Relaxed structures: I-4 ZnGa2Se4(100) on F-43m GaP(100)

1 cell of ZnGa2Se4(100) on 4 of GaP(100), with [010] along [001]; the film is strained by −0.1% and −1.8% in the plane and +1.1% along its normal. The learned potential PET-MAD placed the film on the substrate, for up to three pairs of terminations. DFT then relaxed up to 6 Å on each side of the interface, with the rest of the substrate held and the rest of the film rigid, and the same atoms of each slab alone.

The interface (42 Ga, 28 P, 28 Se and 7 Zn atoms), relaxed in r2SCAN+rVV10:
105
Lattice="3.8427 3.8427 0 -7.6854 7.6854 0 0 0 53.76" pbc="T T F"
P -1.919 3.831 7.182
P -5.761 7.674 7.182
Ga -3.376 3.841 8.875
Ga -0.467 3.842 8.879
Ga -7.219 7.684 8.875
Ga -4.31 7.685 8.879
P 0.002 1.92 10.157
P -3.841 5.763 10.157
P 0 5.765 10.157
P -3.843 9.608 10.157
Ga 1.923 1.947 11.537
Ga 1.922 5.737 11.535
Ga -1.92 5.79 11.537
Ga -1.92 9.58 11.535
P -1.922 3.842 12.879
P 1.921 3.842 12.906
P -5.765 7.684 12.879
P -1.922 7.685 12.906
Ga 0 0 14.245
Ga -3.843 3.843 14.245
Ga 0 3.843 14.245
Ga -3.843 7.685 14.245
P 0 1.921 15.604
P -3.843 5.764 15.604
P 0 5.764 15.604
P -3.843 9.607 15.604
Ga -1.921 1.921 16.962
Ga 1.921 1.921 16.962
Ga -5.764 5.764 16.962
Ga -1.921 5.764 16.962
P -1.921 3.843 18.321
P 1.921 3.843 18.321
P -5.764 7.685 18.321
P -1.921 7.685 18.321
Ga 0 0 19.68
Ga -3.843 3.843 19.68
Ga 0 3.843 19.68
Ga -3.843 7.685 19.68
P 0.089 1.919 21.002
P 0.009 5.768 21.041
P -3.881 9.594 21.002
P -3.924 5.772 21.109
Ga -1.822 1.911 22.299
Ga -1.937 5.725 22.39
Ga -5.709 9.61 22.447
Ga -2.096 9.596 22.464
P -1.76 3.799 23.659
P 2.051 3.9 23.715
P -5.937 7.712 23.839
P -2.176 7.601 23.859
Ga 0.142 4.273 24.975
Ga -4.153 6.863 25.006
Ga -0.081 0.595 25.262
Ga 0.788 6.648 25.395
P -0.868 8.351 25.47
P -0.414 2.618 26.501
Se -4.114 10.393 26.963
Se -3.973 6.824 27.357
Zn -1.979 8.147 27.494
Ga 1.281 2.94 28.152
Ga -6.136 7.044 28.537
Se 1.46 5.055 29.35
Se -2.224 4.901 29.491
Se -2.28 8.823 29.766
Se -6.037 8.969 29.848
Zn -0.52 1.141 31
Ga -4.028 4.934 31.009
Ga -0.391 4.951 30.952
Se -4.185 6.98 32.302
Se -4.197 10.604 32.319
Se -0.192 6.845 32.448
Se -0.469 3.08 32.489
Ga 1.58 3.032 33.776
Ga -6.1 6.868 33.771
Zn -2.257 6.865 33.781
Se -2.267 4.815 35.122
Se 1.571 5.058 35.088
Se -5.983 8.795 35.223
Se -2.366 8.811 35.261
Zn -0.336 1.101 36.577
Ga -0.336 4.947 36.567
Ga -4.184 4.953 36.573
Se -4.193 6.979 37.884
Se -4.189 10.579 37.918
Se -0.219 6.874 38.019
Se -0.444 3.047 38.057
Ga 1.58 3.032 39.369
Ga -6.1 6.868 39.363
Zn -2.257 6.865 39.373
Se -2.267 4.815 40.714
Se 1.571 5.058 40.68
Se -5.984 8.802 40.817
Se -2.357 8.801 40.848
Zn -0.361 1.117 42.164
Ga -4.168 4.96 42.177
Ga -0.337 4.965 42.155
Se -4.291 6.967 43.479
Se -4.06 10.614 43.497
Se -0.207 6.866 43.634
Se -0.464 3.074 43.683
Ga 1.639 2.501 44.639
Zn -2.315 7.391 44.738
Ga -6.063 6.8 45.222
Se -6.207 8.834 46.476
Se -2.133 8.766 46.58

The strained slab of I-4 ZnGa2Se4(100) alone (14 Ga, 28 Se and 7 Zn atoms), relaxed in r2SCAN+rVV10:
49
Lattice="3.8427 3.8427 0 -7.6854 7.6854 0 0 0 33.6" pbc="T T F"
Se -4.166 6.724 6.801
Se -4.225 10.817 6.91
Ga -6.039 6.831 8.153
Zn -2.797 6.942 8.648
Ga 2.109 2.958 8.746
Se -2.27 4.816 9.736
Se 1.525 5.067 9.688
Se -6.023 8.671 9.883
Se -2.373 8.912 9.908
Zn -0.367 1.144 11.225
Ga -4.203 4.926 11.199
Ga -0.367 4.947 11.209
Se -4.198 6.964 12.517
Se -4.206 10.59 12.547
Se -0.473 3.062 12.707
Se -0.216 6.864 12.659
Ga 1.57 3.029 13.997
Ga -6.11 6.866 13.992
Zn -2.267 6.863 14.002
Se -2.278 4.813 15.343
Se 1.561 5.055 15.309
Se -5.994 8.793 15.444
Se -2.376 8.809 15.482
Zn -0.346 1.099 16.798
Ga -0.346 4.944 16.788
Ga -4.194 4.951 16.794
Se -4.204 6.976 18.105
Se -4.199 10.577 18.139
Se -0.23 6.871 18.24
Se -0.455 3.045 18.278
Ga 1.57 3.029 19.59
Ga -6.11 6.866 19.584
Zn -2.267 6.863 19.594
Se -2.278 4.813 20.935
Se 1.561 5.055 20.901
Se -5.994 8.799 21.038
Se -2.368 8.798 21.069
Zn -0.371 1.114 22.385
Ga -4.178 4.957 22.398
Ga -0.348 4.963 22.376
Se -4.302 6.965 23.7
Se -4.071 10.611 23.718
Se -0.474 3.071 23.904
Se -0.217 6.864 23.855
Ga 1.629 2.499 24.86
Zn -2.325 7.389 24.959
Ga -6.073 6.797 25.443
Se -6.218 8.832 26.697
Se -2.144 8.764 26.801

The interface (42 Ga, 28 P, 28 Se and 7 Zn atoms), relaxed in r2SCAN+rVV10:
105
Lattice="3.8427 3.8427 0 -7.6854 7.6854 0 0 0 53.76" pbc="T T F"
Ga 1.922 1.923 7.372
Ga -1.921 5.766 7.372
P -1.916 3.591 7.503
P 1.925 4.096 7.503
P -5.759 7.434 7.503
P -1.918 7.939 7.503
Ga -3.838 3.842 8.95
Ga -7.681 7.685 8.95
Ga 0.003 3.841 8.951
Ga -3.84 7.684 8.951
P 0.007 1.92 10.335
P -3.836 5.762 10.335
P -0.002 5.763 10.333
P -3.845 9.605 10.333
Ga -1.92 1.922 11.682
Ga -5.763 5.765 11.682
Ga -1.917 5.763 11.689
Ga -5.759 9.606 11.689
P -1.921 3.843 13.043
P 1.921 3.843 13.043
P -5.764 7.685 13.043
P -1.921 7.685 13.043
Ga 0 0 14.401
Ga -3.843 3.843 14.401
Ga 0 3.843 14.401
Ga -3.843 7.685 14.401
P 0 1.921 15.76
P -3.843 5.764 15.76
P 0 5.764 15.76
P -3.843 9.607 15.76
Ga -1.921 1.921 17.119
Ga 1.921 1.921 17.119
Ga -5.764 5.764 17.119
Ga -1.921 5.764 17.119
P -1.921 3.843 18.477
P 1.921 3.843 18.477
P -5.764 7.685 18.477
P -1.921 7.685 18.477
Ga -3.845 3.848 19.841
Ga 0 3.839 19.834
Ga -3.843 7.683 19.842
Ga -3.842 11.513 19.844
P 0.017 1.916 21.196
P -3.861 5.765 21.198
P -0.019 5.759 21.194
P -3.829 9.595 21.211
Ga 1.92 5.763 22.537
Ga -1.954 5.786 22.573
Ga -5.742 9.574 22.586
Ga -1.919 9.588 22.612
P -2.177 3.823 24.001
P 2.172 3.852 24.004
P -5.961 7.68 24.017
P -1.684 7.664 23.999
Ga -0.004 3.847 24.146
Ga -3.817 7.623 24.706
Se -3.756 5.601 26.419
Se -3.81 9.932 26.408
Ga -5.679 5.838 27.75
Zn -2.305 5.938 28.211
Ga -5.261 9.591 28.203
Se 1.915 4.031 29.205
Se -1.868 3.783 29.267
Se -5.631 7.654 29.451
Se -1.966 7.896 29.471
Ga 0.043 3.909 30.738
Zn -0.003 0.102 30.761
Ga -3.784 3.898 30.752
Se -3.801 5.937 32.062
Se -3.814 9.555 32.089
Se -0.078 2.029 32.243
Se 0.18 5.824 32.198
Ga 1.963 1.993 33.539
Ga -5.717 5.829 33.534
Zn -1.874 5.827 33.544
Se -1.884 3.776 34.885
Se 1.954 4.019 34.851
Se -5.6 7.756 34.986
Se -1.983 7.773 35.024
Zn 0.047 0.063 36.34
Ga -3.801 3.915 36.336
Ga 0.047 3.908 36.33
Se -3.81 5.94 37.647
Se -3.806 9.541 37.681
Se -0.061 2.009 37.82
Se 0.164 5.835 37.782
Ga 1.963 1.993 39.132
Ga -5.717 5.829 39.126
Zn -1.874 5.827 39.136
Se 1.954 4.019 40.443
Se -1.884 3.776 40.477
Se -5.601 7.763 40.58
Se -1.974 7.762 40.611
Zn 0.022 0.078 41.927
Ga -3.785 3.921 41.94
Ga 0.046 3.927 41.918
Se -3.908 5.929 43.242
Se -3.677 9.575 43.26
Se -0.08 2.035 43.446
Se 0.176 5.827 43.398
Ga -5.663 9.148 44.402
Zn -1.932 6.353 44.501
Ga -5.68 5.761 44.985
Se -5.824 7.795 46.239
Se -1.75 7.728 46.343
